Relaxed point defects in Th16As2O29 (I-42m)

Each is one defect in a periodic cell, named by the atoms that it adds and removes. Nearby atoms may have rearranged, and its site needn't be the most stable one. Unless it was free, the lattice is the bulk crystal's, which may come from another functional.

Sc in place of one Th atom (As4O58ScTh31, charge -1), loosely relaxed in r2SCAN:
94
Lattice="0 0 11.2929 11.5355 0 0 0 11.5355 0" pbc="T T T"
O 8.618 5.793 0.004
O 0.002 5.877 0.025
O 3.032 11.402 0.014
O 8.487 2.97 0.143
O 2.843 5.638 0.065
O 2.965 8.472 0.131
O 0.024 8.719 0.087
Th 4.262 4.099 1.292
Th 7.218 7.24 1.326
Sc 2.304 1.299 1.393
Th 7.172 1.365 1.441
Th 9.902 9.933 1.372
Th 4.448 10.04 1.417
Th 10.065 4.415 1.458
Th 1.37 7.21 1.493
As 0.09 0.462 2.024
O 5.619 2.602 2.634
O 2.855 2.854 2.721
O 8.62 8.542 2.739
O 5.798 8.765 2.736
O 3.144 0.02 2.781
O 11.466 5.921 2.8
O 8.567 11.388 2.803
O 5.824 11.477 2.834
O 8.513 2.762 2.93
O 8.761 5.693 2.887
O 11.471 8.698 2.906
O 2.827 8.766 2.909
O 2.581 5.946 2.978
As 5.664 5.682 3.122
O 11.162 3.327 3.163
Th 4.358 1.412 4.188
Th 10.078 1.556 4.248
Th 1.355 4.37 4.19
Th 10.13 7.216 4.207
Th 1.413 10.139 4.231
Th 7.166 10.113 4.166
Th 7.495 4.195 4.376
Th 4.017 7.414 4.35
O 11.497 0.03 5.502
O 2.797 2.811 5.516
O 8.712 8.785 5.504
O 2.832 0.005 5.6
O 8.615 0.061 5.614
O 5.773 2.894 5.576
O 5.74 8.644 5.573
O 5.751 0 5.65
O 0.027 2.863 5.735
O 2.881 5.745 5.72
O 0.012 5.773 5.659
O 8.669 5.836 5.661
O 11.503 8.703 5.691
O 8.733 2.887 5.779
O 2.776 8.715 5.752
Th 1.414 1.427 6.943
Th 10.044 10.216 6.872
Th 4.031 4.011 7.012
Th 7.549 7.534 7.044
Th 7.129 1.446 7.081
Th 1.461 7.118 7.15
Th 4.431 10.072 7.086
Th 10.128 4.394 7.15
As 5.771 5.793 7.958
O 6.119 8.92 8.303
O 8.471 0.13 8.407
O 2.727 2.715 8.393
O 5.56 2.698 8.373
O 8.925 8.804 8.383
O 5.775 0.017 8.465
O 11.395 3.015 8.485
O 0.013 5.714 8.494
O 8.856 5.967 8.468
O 3.076 11.323 8.475
O 8.529 3.021 8.577
O 2.72 5.595 8.557
O 3.131 8.489 8.559
O 0.351 8.371 8.657
As 11.519 11.484 8.874
Th 4.324 1.327 9.798
Th 7.271 10.185 9.811
Th 1.319 4.255 9.922
Th 10.215 7.238 9.871
Th 1.78 9.798 9.946
Th 9.87 1.762 10.014
Th 7.195 4.339 9.979
Th 4.251 7.031 10.03
O 2.898 2.719 11.22
O 5.731 2.83 11.187
O 11.263 3.155 11.203
O 5.74 5.679 11.245
O 5.767 8.563 11.233
O 8.626 8.641 11.198
O 8.663 0.034 11.27
O 5.827 11.475 11.288

Sc in place of one Th atom (As4O58ScTh31, charge +1), loosely relaxed in r2SCAN:
94
Lattice="0 0 11.2929 11.5355 0 0 0 11.5355 0" pbc="T T T"
O 5.83 8.611 0.009
O 5.778 11.487 0.037
O 11.484 5.991 0.065
O 3.016 8.492 0.085
O 0.089 8.831 0.069
O 2.965 11.396 0.108
O 8.612 11.511 0.12
O 5.612 2.813 0.161
O 8.389 2.927 0.221
Th 4.059 4.287 1.236
Th 7.308 7.249 1.33
Sc 2.346 1.305 1.433
Th 9.997 4.469 1.379
Th 1.409 7.181 1.418
Th 9.945 10.015 1.41
Th 7.133 1.379 1.54
Th 4.425 9.997 1.455
As 11.35 1.144 1.733
O 11.506 2.816 2.632
O 3.069 2.748 2.736
O 2.625 5.646 2.659
O 8.841 5.988 2.656
O 8.609 8.727 2.723
O 5.75 11.427 2.84
O 11.508 5.752 2.853
O 2.842 8.615 2.91
O 5.729 8.731 2.874
O 11.483 8.783 2.856
O 2.974 11.451 2.879
O 8.73 2.953 3.028
As 5.726 5.642 3.032
O 8.587 11.505 2.958
O 6.03 2.516 3.147
Th 1.393 4.311 4.109
Th 10.13 7.186 4.172
Th 7.186 10.109 4.225
Th 4.379 1.347 4.274
Th 4.191 7.416 4.346
Th 1.527 10.067 4.299
Th 9.951 1.455 4.368
Th 7.329 4.032 4.474
O 11.526 11.509 5.443
O 2.729 2.807 5.488
O 11.48 2.868 5.467
O 2.87 5.718 5.543
O 8.798 8.73 5.51
O 0.02 5.754 5.64
O 8.683 5.788 5.552
O 0.074 8.649 5.649
O 5.816 8.623 5.64
O 2.863 8.705 5.704
O 2.87 11.513 5.7
O 5.783 11.493 5.68
O 5.658 2.83 5.786
O 8.667 11.515 5.771
O 8.657 2.79 5.854
Th 1.333 1.515 6.899
Th 10.197 10.063 6.927
Th 3.956 4.045 6.998
Th 7.553 7.54 7.041
Th 10.097 4.459 7.104
Th 1.443 7.097 7.074
Th 4.416 10.062 7.134
Th 7.115 1.426 7.212
As 5.871 5.672 7.884
O 0.046 3.091 8.188
O 8.963 6.166 8.29
O 2.799 2.63 8.382
O 2.711 5.511 8.356
O 8.804 8.93 8.415
O 0.026 5.782 8.517
O 3.025 8.425 8.491
O 0.182 8.497 8.468
O 5.932 8.767 8.496
O 5.747 11.489 8.48
O 8.575 3.13 8.63
O 3.108 11.218 8.61
O 8.39 0.294 8.686
O 5.694 2.67 8.666
As 11.534 0.054 8.895
Th 1.309 4.268 9.804
Th 10.202 7.285 9.847
Th 4.293 1.303 9.88
Th 4.4 7.17 9.908
Th 1.753 9.788 9.909
Th 7.222 10.18 9.893
Th 9.739 1.725 10.055
Th 7.036 4.207 10.059
O 11.07 3.368 10.95
O 2.773 2.748 11.246
O 2.798 5.72 11.178
O 5.657 5.714 11.186
O 8.572 5.776 11.194
O 8.727 8.677 11.268

Sc in place of one Th atom (As4O58ScTh31, atomic moments summing to 0.6 μB), loosely relaxed in r2SCAN:
94
Lattice="0 0 11.2929 11.5355 0 0 0 11.5355 0" pbc="T T T"
O 11.522 5.943 0.039
O 5.819 8.593 0.014
O 0.072 8.78 0.05
O 5.783 11.477 0.021
O 5.638 2.808 0.14
O 3.012 8.504 0.079
O 2.994 11.402 0.086
O 8.606 11.492 0.097
O 8.423 2.904 0.21
Th 4.085 4.271 1.262
Th 7.294 7.19 1.32
Sc 2.35 1.306 1.416
Th 10.059 4.423 1.419
Th 1.403 7.186 1.416
Th 9.906 9.943 1.392
Th 4.433 10.005 1.445
Th 7.142 1.379 1.539
As 11.446 0.802 1.689
O 2.606 5.628 2.641
O 3.033 2.744 2.722
O 8.811 5.887 2.7
O 8.572 8.653 2.74
O 11.51 5.904 2.838
O 5.774 11.444 2.836
O 11.385 3.142 2.895
O 2.806 8.629 2.899
O 5.69 8.759 2.902
O 11.45 8.803 2.857
O 3.014 11.459 2.863
O 8.597 11.475 2.938
O 8.651 2.875 2.971
O 5.96 2.558 3.084
As 5.693 5.662 3.084
Th 1.34 4.343 4.119
Th 10.104 7.195 4.174
Th 7.179 10.119 4.229
Th 4.373 1.372 4.265
Th 10.025 1.513 4.288
Th 1.49 10.101 4.265
Th 7.335 4.035 4.429
Th 4.161 7.484 4.364
O 11.524 11.53 5.417
O 2.73 2.838 5.48
O 8.771 8.74 5.51
O 11.479 2.866 5.58
O 0 5.759 5.643
O 2.884 5.789 5.577
O 8.659 5.79 5.562
O 0.041 8.662 5.65
O 2.87 0.012 5.681
O 5.802 8.632 5.668
O 2.828 8.755 5.717
O 5.782 11.509 5.673
O 8.664 11.531 5.745
O 8.674 2.814 5.812
O 5.674 2.855 5.773
Th 1.355 1.523 6.907
Th 10.161 10.096 6.897
Th 3.938 4.083 6.97
Th 7.555 7.53 7.044
Th 10.102 4.437 7.113
Th 1.436 7.118 7.084
Th 4.409 10.08 7.134
Th 7.148 1.426 7.19
As 5.876 5.655 7.926
O 0.05 3.085 8.256
O 8.96 6.15 8.295
O 2.828 2.658 8.372
O 2.713 5.535 8.368
O 8.803 8.92 8.397
O 0.029 5.767 8.511
O 3.024 8.446 8.504
O 0.191 8.478 8.488
O 5.927 8.766 8.497
O 5.759 11.489 8.463
O 8.613 3.105 8.625
O 3.106 11.241 8.6
O 8.411 0.272 8.656
O 5.753 2.649 8.669
As 0 0.033 8.848
Th 1.319 4.273 9.831
Th 10.207 7.26 9.844
Th 4.314 1.31 9.866
Th 4.387 7.157 9.919
Th 1.75 9.802 9.92
Th 7.225 10.172 9.88
Th 9.782 1.697 10.066
Th 7.072 4.189 10.063
O 11.134 3.294 11.008
O 2.803 2.75 11.236
O 2.834 5.718 11.185
O 5.688 5.709 11.207
O 8.59 5.754 11.211
O 8.687 8.624 11.233
